Relaxed point defects in Zn2SnSiAs4 (I-4)

Each is one defect in a periodic cell, named by the atoms that it adds and removes. Nearby atoms may have rearranged, and its site needn't be the most stable one. Unless it was free, the lattice is the bulk crystal's, which may come from another functional.

One Si vacancy (As32Si7Sn8Zn16), relaxed in r2SCAN:
63
Lattice="-11.4653 0 0 0 -11.4653 0 17.1979 17.1979 11.3558" pbc="T T T"
Sn -2.876 -8.617 0.006
Zn -0.015 -5.744 0.01
Sn -8.626 -2.878 0.005
Sn -2.908 -2.918 0.019
Zn -5.756 -0.047 0.006
Zn -5.772 -5.807 0.059
As -4.303 -7.069 1.547
As 1.401 -7.052 1.512
As -7.15 -4.416 1.502
As -1.406 -4.423 1.52
As -4.329 -1.325 1.518
As 1.379 -1.314 1.501
As -7.15 1.315 1.499
As -1.409 1.31 1.512
Si 2.823 -5.672 2.832
Zn -5.742 -2.874 2.839
Si 2.848 0.007 2.826
Zn -5.727 2.847 2.838
Si -2.82 -5.756 2.89
Zn -0.011 -2.87 2.85
Si -2.872 -0.004 2.85
Zn -0.069 2.919 2.855
As 4.205 4.347 4.13
As -4.173 -4.269 4.162
As 1.475 -4.301 4.17
As -1.557 -1.464 4.179
As 4.168 -1.451 4.156
As -4.181 1.463 4.192
As 1.491 1.466 4.156
As -1.46 4.352 4.272
Zn 3.061 2.745 5.469
Zn 2.802 -2.867 5.601
Sn -0.022 -0.009 5.704
Sn 5.721 -0.009 5.679
Zn -2.815 2.888 5.651
Sn 5.773 5.734 5.682
Zn -2.81 8.533 5.697
Sn 0.417 5.433 5.906
As 10.133 7.164 7.086
As 4.306 7.351 7.112
As 9.974 1.531 7.216
As 4.227 1.55 7.212
As 7.212 4.175 7.186
As 1.453 9.896 7.184
As 7.216 9.907 7.173
As 11.618 2.931 8.426
Si 5.731 2.873 8.496
Zn 8.656 5.762 8.472
Si 5.754 8.614 8.512
Si 11.426 8.56 8.471
Zn 2.824 11.438 8.546
Zn 8.59 11.443 8.542
Zn 3.087 5.986 8.679
As 4.366 4.281 9.837
As 7.052 7.115 9.821
As 12.743 7.116 9.842
As 4.41 10.045 9.849
As 10.143 10.02 9.848
As 7.019 12.865 9.845
As 10.12 4.293 9.855
As 12.74 12.776 9.924
Zn 5.709 5.729 11.334
Sn 8.572 8.587 11.351

Se in place of one As atom (As23SeSi6Sn6Zn12, charge -1), loosely relaxed in r2SCAN:
48
Lattice="2.8663 -8.599 -5.6779 2.8663 8.599 -5.6779 8.599 -2.8663 5.6779" pbc="T T T"
Zn 5.718 -0.043 -11.31
Zn 5.796 -2.86 -8.428
As 9.953 -1.454 -7.174
As 4.198 -1.432 -7.157
As 7.297 1.46 -7.174
As 4.164 4.276 -7.187
As 7.361 -4.317 -7.149
Sn 5.737 -5.724 -5.668
Zn 8.705 -2.935 -5.66
Zn 2.87 -2.842 -5.655
Sn 5.726 0.014 -5.657
Zn 8.597 2.871 -5.655
Sn 5.716 5.693 -5.658
As 7.194 -1.641 -4.262
As 4.138 1.576 -4.298
As 4.281 -4.173 -4.154
As 10.029 1.57 -4.159
As 7.224 -7.217 -4.127
As 10.123 -4.131 -4.124
As 12.946 -1.53 -4.138
As 7.181 4.153 -4.131
As 4.311 7.277 -4.129
Zn 8.671 -0.122 -3.003
Si 5.614 2.806 -2.941
Si 5.775 -8.586 -2.815
Zn 2.877 -5.72 -2.823
Zn 8.665 -5.625 -2.83
Si 5.742 -2.856 -2.82
Si 11.475 -2.805 -2.773
Zn 2.85 0.019 -2.841
Si 11.451 2.921 -2.784
Zn 8.662 5.699 -2.789
Se 6.572 0.918 -2.059
As 10.17 -7.116 -1.501
As 7.049 -4.308 -1.48
As 4.379 -1.424 -1.485
As 10.124 -1.336 -1.483
As 1.314 1.388 -1.458
As 10.118 4.272 -1.409
Sn 8.633 -8.58 0.014
Sn 8.599 -2.829 0.009
Zn 11.355 0.121 0.012
Sn 8.403 2.662 -0.026
Zn 5.683 -0.038 0.088
As 10.04 -4.399 1.515
As 7.179 -1.288 1.549
As 10.097 1.397 1.616
Si 8.673 0.035 2.882

Se in place of one As atom (As23SeSi6Sn6Zn12, atomic moments summing to 0.6 μB), relaxed in r2SCAN:
48
Lattice="2.8663 -8.599 -5.6779 2.8663 8.599 -5.6779 8.599 -2.8663 5.6779" pbc="T T T"
Zn 5.726 -0.004 -11.325
Zn 5.786 -2.835 -8.436
As 7.335 -4.281 -7.161
As 4.178 -1.43 -7.185
As 9.932 -1.442 -7.199
As 7.289 1.482 -7.203
As 4.166 4.288 -7.201
Sn 5.73 -5.727 -5.694
Zn 2.871 -2.853 -5.682
Zn 8.688 -2.895 -5.671
Sn 5.748 0.004 -5.703
As 4.212 1.526 -4.264
As 7.201 -7.248 -4.173
As 4.278 -4.178 -4.184
As 10.077 -4.178 -4.163
As 7.188 -1.587 -4.226
As 12.92 -1.528 -4.167
As 10.007 1.583 -4.178
As 7.174 4.191 -4.187
As 4.284 7.286 -4.155
Zn 8.609 -0.051 -2.963
Si 5.622 2.879 -2.955
Zn 2.86 -5.715 -2.855
Zn 8.634 -5.7 -2.86
Zn 2.836 0.002 -2.867
Si 5.746 -8.579 -2.841
Si 5.737 -2.865 -2.848
Si 11.458 -2.824 -2.823
Se 6.9 1.399 -1.69
As 10.159 -7.128 -1.515
As 7.054 -4.321 -1.526
As 4.397 -1.404 -1.543
As 10.102 -1.357 -1.516
As 1.315 1.381 -1.486
As 10.145 4.349 -1.497
Sn 8.603 -8.577 -0.003
Zn 5.73 -5.713 -0.009
Sn 2.848 -2.855 -0.016
Sn 8.587 -2.848 -0.015
Zn 5.671 -0.04 0.014
Zn 11.417 0.029 -0.024
Sn 8.69 2.778 0.07
As 10.043 -4.409 1.479
As 7.163 -1.282 1.494
As 10.189 1.282 1.654
Zn 5.746 -2.853 2.83
Si 8.591 -5.688 2.851
Si 8.638 0.005 2.871

Se in place of one As atom (As63SeSi16Sn16Zn32, charge +1), relaxed in r2SCAN:
128
Lattice="0 -11.4653 -11.3558 -11.4653 0 -11.3558 11.4653 0 -11.3558" pbc="T T T"
As 1.554 -10.006 -29.907
Sn -5.734 -11.463 -28.381
Sn 0.009 -11.46 -28.405
As -1.471 -9.925 -26.881
As 4.275 -9.909 -26.886
As 1.471 -7.277 -26.89
Si -0.052 -8.545 -25.6
As -4.426 -10.057 -24.224
As 7.065 -10.054 -24.215
Se 1.325 -9.974 -24.221
As -1.322 -7.136 -24.203
As 4.425 -7.13 -24.241
As 1.32 -4.312 -24.218
Sn -2.892 -8.601 -22.711
Zn 0.002 -5.708 -22.718
Sn -2.859 -2.864 -22.714
Sn 2.963 -8.525 -22.619
As 4.359 -10.176 -21.188
As 10.07 -10.151 -21.202
As -7.134 -10.149 -21.206
As -1.403 -10.127 -21.202
As -4.338 -7.046 -21.198
As 1.382 -7.035 -21.188
As 7.143 -7.043 -21.207
As -1.401 -4.412 -21.198
As 4.332 -4.411 -21.2
As 1.403 -1.314 -21.203
Zn -5.736 -8.606 -19.866
Zn 5.753 -8.58 -19.853
Si -8.6 -5.74 -19.876
Si -2.865 -5.734 -19.876
Si 2.875 -5.721 -19.863
Zn -5.729 -2.871 -19.863
Zn 0.007 -2.864 -19.866
Si -2.859 0 -19.875
Zn -0.001 -8.602 -19.841
As -4.178 -10.006 -18.543
As 1.554 -10.008 -18.532
As 7.287 -10.013 -18.536
As -7.28 -7.191 -18.54
As -1.55 -7.183 -18.534
As 4.187 -7.186 -18.536
As 9.919 -7.189 -18.544
As -4.18 -4.279 -18.54
As 1.549 -4.271 -18.533
As 7.29 -4.273 -18.54
As -1.546 -1.458 -18.538
As 4.186 -1.457 -18.545
Zn -8.598 -8.604 -17.05
Zn -2.861 -8.602 -17.035
Zn 2.87 -8.594 -17.033
Zn 8.591 -8.583 -17.039
Sn -5.732 -5.734 -17.032
Sn 0.005 -5.733 -17.025
Sn 5.741 -5.726 -17.033
Zn -2.865 -2.868 -17.037
Zn 2.881 -2.865 -17.035
As -1.462 -9.913 -15.522
As 4.264 -9.915 -15.523
As -4.265 -7.283 -15.526
As 1.466 -7.284 -15.522
As 7.193 -7.279 -15.52
As -7.195 -4.182 -15.527
As -1.462 -4.179 -15.523
As 4.273 -4.185 -15.521
As 10.003 -4.177 -15.522
As -4.271 -1.556 -15.528
As 1.459 -1.548 -15.528
As 7.206 -1.547 -15.525
Si -5.714 -8.609 -14.197
Si 0.004 -8.602 -14.196
Si 5.725 -8.597 -14.2
Zn -8.606 -5.714 -14.19
Zn -2.859 -5.737 -14.186
Zn 2.871 -5.74 -14.189
Zn 8.596 -5.725 -14.196
Si -5.734 -2.867 -14.195
Si 0.004 -2.872 -14.194
Si 5.746 -2.873 -14.206
Zn 2.953 -0.078 -14.247
Zn -8.599 -0.002 -14.185
Zn -2.887 -0.007 -14.182
As 1.319 -10.057 -12.864
As -1.311 -7.144 -12.865
As 4.415 -7.144 -12.861
As -4.406 -4.321 -12.866
As 1.319 -4.328 -12.865
As 7.052 -4.323 -12.858
As -7.049 -1.41 -12.864
As -1.318 -1.406 -12.873
As 10.155 -1.408 -12.863
As 4.44 -1.429 -12.838
Zn 0.005 -11.463 -11.36
Sn 2.865 -8.601 -11.356
Zn -5.722 -5.716 -11.352
Zn 0 -5.736 -11.36
Zn 5.73 -5.734 -11.361
Sn -8.596 -2.86 -11.351
Sn 2.873 -2.89 -11.352
Zn -5.738 -0.002 -11.359
Zn 5.766 -0.004 -11.36
Sn -2.853 -8.595 -11.35
Sn -2.867 -2.865 -11.343
Zn -0.043 -0.058 -11.308
As 1.403 -7.049 -9.85
As -1.395 -4.415 -9.848
As 4.336 -4.424 -9.839
As -4.33 -1.309 -9.847
As 1.426 -1.321 -9.845
As 7.144 -1.323 -9.838
Zn 0.001 -8.597 -8.515
Si -2.862 -5.728 -8.519
Zn -5.723 -2.864 -8.507
Zn 0.002 -2.866 -8.508
Si -8.594 -0.002 -8.525
Si -2.862 -0.003 -8.52
Si 2.868 -0.002 -8.498
As 1.556 -4.276 -7.186
As -1.542 -1.453 -7.186
As 4.189 -1.46 -7.18
Sn -0.011 -5.719 -5.687
Zn -2.86 -2.862 -5.684
Zn 2.865 -2.865 -5.679
Sn -5.723 -0.01 -5.686
Sn -0.001 0.001 -5.669
As 1.467 -1.548 -4.17
Si 0.003 -2.861 -2.843
Zn -2.855 -0.001 -2.832

Se in place of one As atom (As23SeSi6Sn6Zn12, charge +1), relaxed in HSE06:
48
Lattice="2.8663 -8.599 -5.6779 2.8663 8.599 -5.6779 8.599 -2.8663 5.6779" pbc="T T T"
Zn 5.738 -2.857 -8.525
As 7.275 -4.287 -7.176
As 4.186 -1.454 -7.188
As 9.913 -1.444 -7.196
As 7.288 1.452 -7.206
As 4.195 4.283 -7.192
Sn 5.711 -5.736 -5.679
Zn 2.872 -2.868 -5.672
Zn 8.605 -2.852 -5.677
Zn 14.326 -2.867 -5.672
Sn 5.745 0.005 -5.701
Sn 11.46 -0.002 -5.682
Zn 2.897 2.868 -5.674
As 7.176 -7.268 -4.178
As 4.29 -4.182 -4.168
As 10.002 -4.179 -4.154
As 7.167 -1.545 -4.175
As 12.905 -1.547 -4.176
As 4.297 1.522 -4.164
As 10.021 1.555 -4.172
As 7.187 4.188 -4.186
As 4.291 7.281 -4.176
Zn 2.867 -5.737 -2.855
Zn 8.674 -0.074 -2.904
Si 5.691 2.918 -2.884
Si 5.736 -8.597 -2.846
Zn 8.593 -5.745 -2.831
Si 5.738 -2.87 -2.837
Si 11.478 -2.865 -2.833
Zn 2.845 -0.007 -2.842
As 10.144 -7.148 -1.504
As 7.05 -4.314 -1.513
As 4.416 -1.417 -1.531
As 10.166 -1.432 -1.486
As 1.307 1.414 -1.514
Se 7.054 1.503 -1.509
As 10.149 4.323 -1.544
Zn 5.735 -5.741 -0.009
Sn 2.865 -2.855 -0.009
Sn 8.599 -2.88 0
Zn 5.692 -0.053 0.039
Sn 8.684 2.94 0.074
As 10.044 -4.421 1.504
As 7.17 -1.32 1.501
As 10.056 1.292 1.513
Si 8.611 -5.741 2.841
Zn 5.716 -2.848 2.822
Si 8.589 0.003 2.855

Se in place of one As atom (As23SeSi6Sn6Zn12, atomic moments summing to 0.6 μB), relaxed in HSE06:
48
Lattice="2.8663 -8.599 -5.6779 2.8663 8.599 -5.6779 8.599 -2.8663 5.6779" pbc="T T T"
Zn 5.722 -0.009 -11.327
Zn 5.794 -2.83 -8.431
As 7.342 -4.305 -7.165
As 4.177 -1.415 -7.187
As 9.923 -1.429 -7.19
As 7.292 1.457 -7.211
As 4.167 4.308 -7.203
Sn 5.728 -5.718 -5.695
Zn 2.874 -2.856 -5.684
Zn 8.689 -2.905 -5.664
Sn 5.746 0.015 -5.699
As 4.216 1.532 -4.266
As 7.195 -7.243 -4.184
As 4.288 -4.18 -4.177
As 7.169 -1.588 -4.235
As 12.906 -1.521 -4.169
As 10.016 1.579 -4.172
As 7.164 4.188 -4.186
As 4.301 7.288 -4.155
As 10.099 -4.184 -4.15
Zn 8.597 -0.051 -2.968
Si 5.628 2.868 -2.96
Si 5.758 -8.579 -2.851
Zn 8.632 -5.697 -2.855
Si 5.738 -2.865 -2.85
Zn 2.838 0.008 -2.865
Zn 2.859 -5.715 -2.848
Si 11.46 -2.815 -2.82
Se 6.896 1.41 -1.697
As 10.161 -7.145 -1.52
As 7.049 -4.307 -1.521
As 4.397 -1.422 -1.543
As 10.098 -1.364 -1.521
As 1.311 1.395 -1.484
As 10.138 4.322 -1.495
Sn 8.601 -8.57 -0.002
Zn 5.727 -5.721 -0.011
Sn 2.852 -2.856 -0.011
Sn 8.589 -2.845 -0.012
Zn 5.682 -0.044 0.011
Zn 11.417 0.038 -0.03
Sn 8.676 2.77 0.071
As 10.035 -4.407 1.479
As 7.176 -1.287 1.505
As 10.179 1.298 1.65
Si 8.592 -5.688 2.846
Zn 5.74 -2.854 2.841
Si 8.644 0.009 2.865

Se in place of one As atom (As23SeSi6Sn6Zn12, charge -1), relaxed in HSE06:
48
Lattice="2.8663 -8.599 -5.6779 2.8663 8.599 -5.6779 8.599 -2.8663 5.6779" pbc="T T T"
Zn 5.718 -0.041 -11.315
Zn 5.805 -2.857 -8.418
As 4.201 -1.412 -7.155
As 9.953 -1.441 -7.17
As 7.297 1.445 -7.174
As 4.163 4.295 -7.188
As 7.373 -4.333 -7.141
Sn 5.741 -5.723 -5.67
Zn 2.875 -2.843 -5.659
Zn 8.597 2.873 -5.655
Sn 5.719 5.694 -5.656
Zn 8.714 -2.937 -5.647
Sn 5.73 0.018 -5.648
As 7.177 -1.638 -4.258
As 4.147 1.581 -4.306
As 4.298 -4.177 -4.156
As 10.049 1.575 -4.16
As 7.208 -7.22 -4.128
As 10.15 -4.145 -4.12
As 12.929 -1.528 -4.137
As 7.166 4.156 -4.127
As 4.323 7.277 -4.132
Zn 8.664 -0.11 -3.01
Si 5.613 2.799 -2.944
Si 5.775 -8.589 -2.817
Zn 2.875 -5.716 -2.824
Zn 8.667 -5.632 -2.832
Si 5.741 -2.856 -2.82
Si 11.471 -2.802 -2.769
Zn 2.853 0.023 -2.846
Si 11.451 2.928 -2.782
Zn 8.668 5.7 -2.779
Se 6.559 0.92 -2.074
As 10.171 -7.135 -1.502
As 7.049 -4.298 -1.484
As 4.38 -1.437 -1.487
As 10.113 -1.348 -1.484
As 1.317 1.403 -1.458
As 10.107 4.244 -1.394
Sn 8.634 -8.58 0.015
Sn 8.592 -2.83 0.012
Zn 11.345 0.126 0.003
Sn 8.375 2.631 -0.036
Zn 5.687 -0.039 0.082
As 10.028 -4.398 1.511
As 7.196 -1.284 1.554
As 10.09 1.414 1.618
Si 8.683 0.04 2.878

Sb in place of one Sn atom (As64SbSi16Sn15Zn32, charge +1), relaxed in r2SCAN:
128
Lattice="0 -11.4653 -11.3558 -11.4653 0 -11.3558 11.4653 0 -11.3558" pbc="T T T"
As 1.555 -9.996 -29.908
As -1.488 -9.905 -26.872
As 4.278 -9.916 -26.885
As 1.463 -7.275 -26.884
Zn 2.885 -11.438 -25.53
Si 0.023 -8.591 -25.542
Zn -2.865 -5.725 -25.542
As 1.318 -10.059 -24.211
As 7.05 -10.057 -24.22
As -4.416 -10.05 -24.217
As -1.323 -7.149 -24.223
As 4.415 -7.144 -24.222
As 1.314 -4.325 -24.224
Zn 5.731 -11.462 -22.714
Sn -2.865 -8.602 -22.701
Sn 2.874 -8.596 -22.706
Zn 0.004 -5.732 -22.716
As 4.33 -10.152 -21.2
As -7.143 -10.143 -21.196
As -1.401 -10.15 -21.2
As 10.062 -10.145 -21.215
As 1.399 -7.054 -21.204
As -4.331 -7.045 -21.204
As 7.129 -7.048 -21.203
As -1.406 -4.413 -21.203
As 4.332 -4.418 -21.203
As 1.399 -1.32 -21.217
Si 8.588 -11.439 -19.887
Zn -5.724 -8.599 -19.864
Zn 0.002 -8.603 -19.862
Zn 5.726 -8.597 -19.869
Zn 11.434 -8.584 -19.879
Si -2.867 -5.734 -19.874
Si 2.868 -5.74 -19.883
Zn -5.742 -2.871 -19.864
Zn 0.03 -2.886 -19.883
Si 2.875 -0.031 -19.889
As -1.556 -1.475 -18.553
As -4.178 -10.009 -18.544
As 1.549 -10.011 -18.539
As 7.271 -10.009 -18.538
As -7.281 -7.193 -18.546
As -1.55 -7.19 -18.544
As 4.179 -7.193 -18.542
As 9.913 -7.177 -18.54
As -4.186 -4.275 -18.545
As 1.551 -4.291 -18.541
As 7.286 -4.275 -18.541
As 4.194 -1.46 -18.54
Zn 8.579 -8.579 -17.059
Zn 2.886 -2.888 -17.06
Zn -8.585 -8.584 -17.018
Zn -2.865 -8.599 -17.039
Zn 2.862 -8.601 -17.038
Sn -5.735 -5.733 -17.025
Sn 0 -5.745 -17.031
Sn 5.731 -5.733 -17.045
Zn -2.884 -2.884 -17.015
Sb -0.002 -0.002 -17.029
As -1.467 -9.915 -15.528
As 4.261 -9.916 -15.522
As -4.268 -7.286 -15.528
As 1.463 -7.288 -15.523
As 7.196 -7.277 -15.518
As -7.203 -4.18 -15.527
As -1.468 -4.194 -15.525
As 4.266 -4.19 -15.516
As 9.998 -4.178 -15.523
As -4.282 -1.551 -15.529
As 1.485 -1.563 -15.518
As 7.2 -1.55 -15.524
Zn -2.863 -11.463 -14.19
Si -5.73 -8.597 -14.196
Si -0.005 -8.603 -14.201
Si 5.728 -8.601 -14.201
Zn -8.595 -5.731 -14.186
Zn -2.876 -5.742 -14.183
Zn 2.862 -5.745 -14.185
Si -5.739 -2.872 -14.195
Si -0.026 -2.878 -14.187
Si 5.734 -2.865 -14.201
Zn -8.603 -0.007 -14.189
Zn -2.888 -0.031 -14.173
As 1.315 -10.056 -12.868
As -1.316 -7.143 -12.867
As 4.418 -7.146 -12.86
As -4.419 -4.325 -12.865
As 1.32 -4.319 -12.867
As 7.046 -4.32 -12.862
As -7.052 -1.411 -12.864
As -1.32 -1.41 -12.855
As 4.414 -1.416 -12.862
As 10.149 -1.41 -12.867
Zn -0.002 -11.464 -11.37
Sn -2.875 -8.589 -11.361
Sn 2.86 -8.602 -11.36
Zn -5.736 -5.734 -11.362
Zn -0.008 -5.734 -11.36
Zn 5.731 -5.732 -11.359
Sn -8.595 -2.878 -11.362
Sn 8.601 -2.863 -11.361
Zn -5.736 -0.003 -11.358
Sn -2.878 -2.871 -11.35
Sn 2.861 -2.864 -11.346
Zn -0.003 -0.002 -11.35
As 1.402 -7.053 -9.846
As -1.403 -4.413 -9.848
As 4.327 -4.42 -9.849
As -4.333 -1.314 -9.845
As 1.397 -1.317 -9.842
As 7.139 -1.323 -9.839
Si -2.872 -5.73 -8.527
Si 2.864 -5.734 -8.518
Zn -5.725 -2.875 -8.516
Zn -0.004 -2.868 -8.506
Si -2.864 -0.003 -8.519
Si 2.862 0 -8.519
As 1.549 -4.277 -7.187
As -1.55 -1.456 -7.184
As 4.178 -1.458 -7.189
Sn -0.004 -5.721 -5.674
Zn -2.866 -2.863 -5.682
Zn 2.862 -2.865 -5.683
Sn -5.721 0.001 -5.678
Sn -0.002 0 -5.676
Sn 5.717 -0.002 -5.677
As 1.463 -1.551 -4.173
Si 0.001 -2.865 -2.845

Sb in place of one Sn atom (As64SbSi16Sn15Zn32, charge -1), relaxed in r2SCAN:
128
Lattice="0 -11.4653 -11.3558 -11.4653 0 -11.3558 11.4653 0 -11.3558" pbc="T T T"
As 1.683 -9.89 -29.964
Sn 5.725 -11.455 -28.381
Zn -2.831 -8.638 -28.401
Sn 0.01 -5.745 -28.384
As 4.264 -9.919 -26.853
As 1.464 -7.281 -26.858
As -1.472 -9.901 -26.813
Zn 8.599 -11.463 -25.545
Si -0.018 -8.594 -25.538
Zn -2.871 -5.752 -25.546
Zn 2.871 -5.727 -25.537
As -4.398 -10.044 -24.228
As 1.31 -10.042 -24.205
As 7.046 -10.048 -24.228
As -1.304 -7.121 -24.203
As 4.411 -7.142 -24.206
As 1.332 -4.308 -24.216
Zn 5.703 -11.445 -22.757
Sn -8.585 -8.594 -22.711
Sn -2.864 -8.58 -22.708
Sn 2.859 -8.596 -22.692
Sn 8.6 -8.621 -22.695
Zn 0.014 -5.719 -22.721
Zn 5.729 -5.74 -22.699
As -7.079 -10.149 -21.255
As 4.325 -10.153 -21.198
As 10.052 -10.182 -21.184
As -1.41 -10.146 -21.201
As 7.133 -7.067 -21.188
As -4.33 -7.031 -21.199
As 1.391 -7.042 -21.19
As -1.398 -4.42 -21.237
As 4.323 -4.414 -21.194
As 1.417 -1.286 -21.181
Si -2.88 -11.46 -19.876
Si -8.558 -11.4 -19.896
Zn -11.44 -8.611 -19.879
Zn -5.735 -8.588 -19.875
Zn -0.011 -8.601 -19.852
Si 8.602 -5.751 -19.866
Si -2.855 -5.712 -19.886
Si 2.855 -5.727 -19.865
Zn -0.023 -2.864 -19.891
Zn 5.731 -8.622 -19.843
Zn 5.718 -2.866 -19.846
As -7.302 -7.208 -18.551
As -4.165 -4.253 -18.555
As -1.695 -1.59 -18.631
As -4.19 -9.999 -18.539
As 1.549 -10.014 -18.539
As 7.296 -10.04 -18.548
As -1.554 -7.174 -18.537
As 4.18 -7.186 -18.537
As 9.934 -7.207 -18.544
As 1.531 -4.262 -18.546
As 7.281 -4.288 -18.54
As 4.173 -1.43 -18.544
Sn -5.735 -5.729 -17.084
Sb -0.004 -0.01 -17.114
Zn -8.569 -8.578 -17.006
Zn -2.879 -8.582 -17.035
Zn 2.861 -8.595 -17.035
Sn -0.009 -5.719 -17.02
Sn 5.731 -5.736 -17.019
Zn -8.591 -2.88 -17.037
Zn -2.896 -2.901 -17.005
Zn 8.598 -2.875 -17.04
Zn 2.836 -2.838 -17.047
Sn -5.726 -0.007 -17.026
As -1.468 -9.906 -15.53
As 4.27 -9.917 -15.524
As -4.286 -7.267 -15.528
As 1.462 -7.272 -15.519
As 7.213 -7.305 -15.547
As -7.188 -4.196 -15.528
As -1.467 -4.187 -15.492
As 4.258 -4.166 -15.544
As 10.004 -4.193 -15.527
As -4.27 -1.553 -15.504
As 1.483 -1.569 -15.454
As 7.195 -1.548 -15.528
Si -5.732 -8.585 -14.196
Si -0.001 -8.597 -14.197
Si 5.745 -8.599 -14.208
Zn -2.886 -5.746 -14.17
Zn 2.877 -5.713 -14.184
Si -5.739 -2.882 -14.197
Si 0.021 -2.869 -14.18
Si 5.721 -2.862 -14.208
Zn -8.602 -0.002 -14.188
Zn -2.854 -0.009 -14.167
Zn 2.848 0 -14.158
As 1.32 -10.051 -12.863
As -1.331 -7.157 -12.858
As 4.426 -7.14 -12.878
As 7.046 -4.322 -12.883
As -7.044 -1.414 -12.871
As 4.4 -1.42 -12.866
As 10.15 -1.411 -12.868
As -4.422 -4.325 -12.843
As 1.31 -4.341 -12.847
As -1.309 -1.423 -12.848
Zn -0.006 -5.747 -11.37
Zn 5.734 -5.723 -11.368
Sn 8.584 -2.864 -11.363
Zn -11.46 -0.003 -11.36
Zn -5.709 -0.005 -11.396
Zn -0.002 0.001 -11.353
Sn -2.864 -2.87 -11.336
Sn 2.861 -2.879 -11.348
Sn -8.6 -2.843 -11.34
As 1.39 -7.047 -9.872
As 7.071 -1.311 -9.909
As -1.405 -4.438 -9.841
As 4.328 -4.424 -9.84
As -4.343 -1.32 -9.84
As 1.395 -1.327 -9.839
Si 8.555 -0.072 -8.553
Si 2.855 -5.752 -8.531
Zn -0.013 -2.883 -8.498
Zn 5.74 -2.858 -8.519
Si 2.864 -0.009 -8.517
As 1.551 -4.288 -7.186
As -1.558 -1.454 -7.189
As 4.187 -1.462 -7.181
Sn -0.005 -0.003 -5.673
As 1.466 -1.557 -4.175
Si 0 -2.869 -2.845

Sb in place of one Sn atom (As64SbSi16Sn15Zn32, atomic moments summing to 0.6 μB), relaxed in r2SCAN:
128
Lattice="0 -11.4653 -11.3558 -11.4653 0 -11.3558 11.4653 0 -11.3558" pbc="T T T"
As 1.618 -9.932 -29.965
Sb 0.007 -11.447 -28.402
As 4.265 -9.919 -26.879
As 1.454 -7.286 -26.879
As -1.508 -9.882 -26.822
Zn 2.869 -11.454 -25.519
Si -0.015 -8.582 -25.536
Zn -2.868 -5.728 -25.538
Zn 2.863 -5.739 -25.544
As 7.046 -10.056 -24.226
As -4.409 -10.045 -24.221
As 1.304 -10.045 -24.211
As -1.318 -7.123 -24.199
As 4.411 -7.147 -24.22
As 1.319 -4.319 -24.221
Zn 5.722 -11.455 -22.724
Sn -8.59 -8.597 -22.711
Sn -2.869 -8.589 -22.702
Sn 2.861 -8.597 -22.705
Sn 8.593 -8.602 -22.714
Zn 0.003 -5.714 -22.706
As 10.058 -10.152 -21.203
As -7.097 -10.149 -21.231
As -1.404 -10.147 -21.203
As 4.327 -10.146 -21.201
As -4.329 -7.035 -21.195
As 1.397 -7.043 -21.2
As 7.131 -7.049 -21.207
As -1.398 -4.401 -21.2
As 4.328 -4.414 -21.207
As 1.41 -1.298 -21.203
Si -8.573 -11.439 -19.902
Zn -5.728 -8.594 -19.867
Zn -0.002 -8.598 -19.864
Zn 5.73 -8.598 -19.865
Si -2.859 -5.719 -19.873
Si 2.865 -5.73 -19.878
Zn -5.729 -2.864 -19.859
Zn 0.012 -2.854 -19.868
Zn 5.728 -2.863 -19.865
As -1.606 -1.495 -18.574
As -4.182 -10.007 -18.541
As 1.549 -10.009 -18.542
As 7.281 -10.01 -18.542
As -7.282 -7.19 -18.544
As -1.55 -7.184 -18.541
As 4.182 -7.185 -18.542
As 9.915 -7.187 -18.544
As -4.17 -4.262 -18.537
As 1.548 -4.274 -18.543
As 7.28 -4.275 -18.544
As 4.176 -1.444 -18.546
Sn 5.729 -11.463 -17.032
Zn -8.585 -8.583 -17.026
Zn -2.868 -8.594 -17.038
Zn 2.864 -8.596 -17.04
Zn 8.594 -8.591 -17.044
Sn -5.729 -5.727 -17.045
Sn 0 -5.732 -17.032
Sn 5.727 -5.725 -17.033
Zn -2.871 -2.871 -17.015
Zn 2.856 -2.853 -17.044
As -1.464 -9.91 -15.527
As 4.266 -9.912 -15.525
As -4.275 -7.282 -15.528
As 1.466 -7.279 -15.526
As 7.195 -7.274 -15.527
As -7.199 -4.19 -15.526
As -1.461 -4.188 -15.516
As 4.262 -4.171 -15.528
As 9.998 -4.182 -15.526
As -4.278 -1.55 -15.52
As 1.486 -1.577 -15.466
As 7.198 -1.546 -15.526
Zn -2.863 -11.464 -14.188
Si -5.736 -8.599 -14.201
Si 0.001 -8.597 -14.199
Si 5.734 -8.596 -14.202
Zn -2.871 -5.74 -14.188
Zn 2.871 -5.73 -14.187
Si -5.74 -2.875 -14.2
Si 0.003 -2.884 -14.179
Si 5.731 -2.861 -14.2
Zn -8.6 0 -14.187
Zn -2.877 -0.02 -14.169
As 1.319 -10.05 -12.863
As -1.321 -7.146 -12.864
As 4.421 -7.138 -12.866
As -4.417 -4.325 -12.865
As 7.048 -4.316 -12.863
As -7.049 -1.412 -12.869
As -1.315 -1.42 -12.855
As 4.411 -1.415 -12.859
As 10.15 -1.409 -12.864
As 1.317 -4.337 -12.848
Zn 0 -11.46 -11.363
Zn -5.738 -5.733 -11.364
Zn -0.005 -5.741 -11.358
Zn 5.734 -5.726 -11.358
Sn -8.6 -2.86 -11.356
Sn 8.596 -2.858 -11.352
Zn -5.716 -0.009 -11.379
Zn -0.002 -0.002 -11.356
Sn -2.868 -2.873 -11.349
Sn 2.866 -2.874 -11.347
As 1.405 -7.042 -9.856
As 7.111 -1.31 -9.861
As -1.401 -4.423 -9.845
As 4.336 -4.416 -9.838
As -4.331 -1.317 -9.847
As 1.401 -1.318 -9.845
Zn -0.01 -8.582 -8.533
Si -2.872 -5.734 -8.523
Si 2.866 -5.736 -8.52
Zn 0.001 -2.871 -8.508
Si -2.868 0 -8.521
Si 2.865 -0.002 -8.519
Si 8.578 -0.005 -8.535
As 1.551 -4.279 -7.184
As -1.549 -1.456 -7.187
As 4.182 -1.456 -7.182
Sn -0.001 -5.731 -5.677
Zn -2.867 -2.865 -5.684
Zn 2.867 -2.868 -5.679
Sn -5.732 0.001 -5.679
Sn -0.001 0.001 -5.677
As 1.463 -1.55 -4.17
Si -0.002 -2.867 -2.844
